Relaxed surfaces of Li2SnMgSe4 (I-4)

Miller indices refer to the conventional cell with roughly a = 5.9 Å, c = 11.4 Å. A slab's termination, or an adsorbate's site, needn't be the most stable one. Unless it was free, the lattice is the bulk crystal's, which may come from another functional.

A (101) slab (6 Li, 3 Mg, 12 Se and 3 Sn atoms), relaxed in r2SCAN+rVV10 with the first 10 atoms held:
24
Lattice="5.9453 0 0 -2.9726 6.4726 0 0 0 29.5133" pbc="T T F"
Se 1.454 5.711 11.791
Li 2.973 3.742 12.441
Se 1.491 1.756 13.124
Li 0 6.296 13.761
Se -1.454 4.35 14.424
Sn 0 2.377 15.082
Se 4.455 0.421 15.707
Mg 2.973 4.931 16.402
Se 1.454 2.981 17.072
Li 2.973 1.012 17.722
Se 1.125 4.485 7.624
Li 2.878 6.115 7.715
Li 2.647 2.829 8.691
Se 1.525 0.659 9.177
Sn 0.019 5.115 9.802
Se 4.429 3.166 10.363
Mg -0.024 1.231 11.198
Se -1.491 5.53 18.35
Li -0.011 3.659 19.122
Se 4.541 1.619 19.599
Sn 2.988 6.091 20.406
Se 1.451 4.216 21.066
Mg 2.686 2.036 21.25
Se 1.386 0.241 22.372

A (100) slab (8 Li, 4 Mg, 16 Se and 4 Sn atoms), relaxed in r2SCAN+rVV10:
32
Lattice="5.9453 0 0 0 11.4991 0 0 0 26.2193" pbc="T T F"
Se 1.632 1.39 7.12
Se 4.169 9.633 7.078
Li 2.822 8.058 8.455
Sn 3.027 11.345 8.464
Li 5.587 8.995 8.949
Mg 0.33 2.378 8.982
Se 1.51 4.373 10.001
Se 1.62 9.816 10.084
Se 4.439 1.167 10.185
Se 4.513 7.105 10.183
Li 2.959 2.8 11.445
Sn 0.024 5.6 11.625
Li 0.032 11.217 11.647
Mg 2.995 8.417 11.764
Se 1.557 1.283 13.002
Se 4.432 4.12 12.99
Se 1.415 7.032 13.218
Se 4.486 9.87 13.23
Mg 5.923 2.667 14.455
Li 2.941 5.468 14.572
Sn 2.949 11.35 14.595
Li 0.013 8.55 14.774
Se 4.405 1.355 16.036
Se 4.479 6.917 16.034
Se 1.352 4.067 16.136
Se 1.463 10.122 16.219
Mg 2.642 8.128 17.238
Li 3.331 3.246 17.271
Li 0.151 2.309 17.764
Sn 5.891 5.595 17.755
Se 4.749 3.883 19.142
Se 1.341 7.14 19.099

A (101) slab (12 Li, 6 Mg, 24 Se and 6 Sn atoms), relaxed in r2SCAN+rVV10 with the first 22 atoms held:
48
Lattice="7.1225 0 0 -2.1599 10.8055 0 0 0 30.1635" pbc="T T F"
Se -0.058 1.698 11.791
Se 2.423 7.101 11.791
Li 4.641 1.14 12.441
Li 0 6.542 12.441
Se 3.455 3.315 13.124
Se -1.186 8.718 13.124
Li 1.08 2.775 13.761
Li 3.561 8.178 13.761
Se -0.082 4.908 14.424
Se 2.4 10.311 14.424
Sn 4.641 4.411 15.082
Sn 0 9.813 15.082
Se 1.004 1.179 15.707
Se 3.486 6.582 15.707
Mg 5.721 0.644 16.402
Mg 1.08 6.046 16.402
Se 4.583 2.838 17.072
Se -0.058 8.24 17.072
Li 2.16 2.279 17.722
Li 4.641 7.682 17.722
Se 0.974 4.455 18.405
Se 3.455 9.857 18.405
Li 6.675 0.079 7.642
Se 1.392 7.893 7.638
Se 5.967 2.388 7.716
Li -0.729 7.056 8.596
Li 3.785 1.812 8.765
Se 2.367 3.824 9.06
Se 4.905 9.057 9.213
Sn 0.015 3.257 9.743
Sn 2.41 8.624 9.722
Se 3.518 0.039 10.508
Se 5.975 5.42 10.472
Mg 3.524 4.924 11.02
Mg -1.066 10.347 11.085
Li 1.072 9.353 18.946
Li 5.75 3.814 19.067
Se 4.532 5.997 19.644
Se 2.05 0.634 19.753
Sn 6.716 0.246 20.351
Sn 2.12 5.532 20.366
Se 1.004 7.764 20.972
Mg 3.181 2.294 21.245
Se 5.696 2.369 21.217
Mg -1.486 7.567 21.192
Se 4.737 9.536 22.447
Se 2.149 4.2 22.468
Li 2.447 8.777 22.605

A (112) slab (6 Li, 3 Mg, 12 Se and 3 Sn atoms), relaxed in r2SCAN+rVV10 with the first 12 atoms held:
24
Lattice="7.1225 0 0 0 8.4079 0 0 0 24.5211" pbc="T T F"
Se 4.583 0.026 10.574
Se 0.974 2.122 10.596
Se 4.56 4.178 10.606
Se 1.004 6.286 10.554
Li 2.16 0 11.431
Li 5.721 2.102 11.431
Sn 2.16 4.204 11.431
Mg 5.721 6.306 11.431
Se 5.646 2.082 13.947
Se 2.102 4.23 13.968
Se 5.615 6.326 13.989
Se 2.078 8.382 14
Se 3.63 6.373 6.993
Se 3.674 2.069 7.06
Se 7.115 8.363 7.086
Li 1.403 6.542 8.042
Sn 4.751 8.356 8.008
Li 4.302 4.275 8.104
Mg 1.502 1.605 8.169
Mg 3.253 2.053 14.49
Li 6.766 4.208 14.625
Li 3.278 6.38 14.767
Sn 6.788 8.401 15.051
Se 6.731 0.029 17.423

A (213) slab (20 Li, 10 Mg, 40 Se and 10 Sn atoms), relaxed in r2SCAN+rVV10 with the first 30 atoms held:
80
Lattice="13.2941 0 0 -2.6588 13.9948 0 0 0 25.2434" pbc="T T F"
Se 3.355 0.696 10.709
Se 2.025 7.694 10.709
Mg 0 6.151 10.983
Mg -1.329 13.148 10.983
Se 4.664 4.619 11.274
Se 3.334 11.617 11.274
Li 2.659 3.031 11.529
Li 1.329 10.028 11.529
Se 7.281 1.466 11.819
Se 5.951 8.464 11.819
Li 3.988 6.908 12.076
Li 2.659 13.906 12.076
Se 8.63 5.341 12.316
Se 7.301 12.339 12.316
Sn 6.647 3.789 12.622
Sn 5.318 10.786 12.622
Se 11.331 2.212 12.893
Se 10.002 9.209 12.893
Mg 9.306 0.669 13.168
Mg 7.976 7.666 13.168
Se -0.654 6.135 13.459
Se -1.983 13.132 13.459
Li 10.635 4.546 13.714
Li 9.306 11.544 13.714
Se 1.963 2.982 14.003
Se 0.634 9.979 14.003
Li 0 1.426 14.26
Li -1.329 8.424 14.26
Se 3.313 6.857 14.5
Se 1.983 13.854 14.5
Se 1.886 12.794 7.197
Se 2.941 9.717 7.275
Se 2.607 5.343 7.395
Se 6.069 2.615 7.862
Li 10.528 0.529 7.96
Li 0.232 4.991 7.993
Li 0.741 10.664 8.092
Se 5.786 7.029 8.278
Sn 3.296 7.54 8.445
Sn 4.561 0.808 8.529
Se 5.941 13.165 8.481
Mg 3.964 11.706 8.639
Mg 4.826 4.715 8.666
Se 10.158 2.979 8.808
Se 8.89 10.107 8.856
Li 8.068 1.465 9.335
Li 7 8.724 9.539
Se 11.335 6.924 9.569
Se 9.901 13.919 9.619
Li 7.83 12.21 9.82
Li 9.564 5.164 9.944
Se 0.638 3.788 10.124
Se -0.629 10.822 10.179
Sn 11.94 2.241 10.433
Sn 10.631 9.262 10.385
Sn 1.359 5.302 14.778
Sn 0.029 12.303 14.766
Se 6.065 3.693 15.116
Se 4.542 10.508 15.129
Mg 3.946 2.252 15.382
Li 5.513 6.086 15.538
Mg 2.328 8.969 15.501
Li 4.116 12.94 15.504
Se 8.669 0.518 15.649
Se 7.551 7.524 15.719
Li 8.3 2.907 16.034
Li 6.815 9.854 16.043
Se 8.692 11.433 16.244
Se 10.18 4.545 16.276
Se 12.571 1.148 16.688
Se 11.521 8.401 16.671
Mg 12.329 3.559 17.021
Mg 10.967 10.882 16.994
Se 0.454 7.684 17.191
Se -0.296 12.291 17.295
Se 1.385 4.696 17.384
Sn 9.355 6.734 17.509
Sn 7.797 13.688 17.456
Li 1.488 0.676 17.558
Se 2.869 2.801 17.716
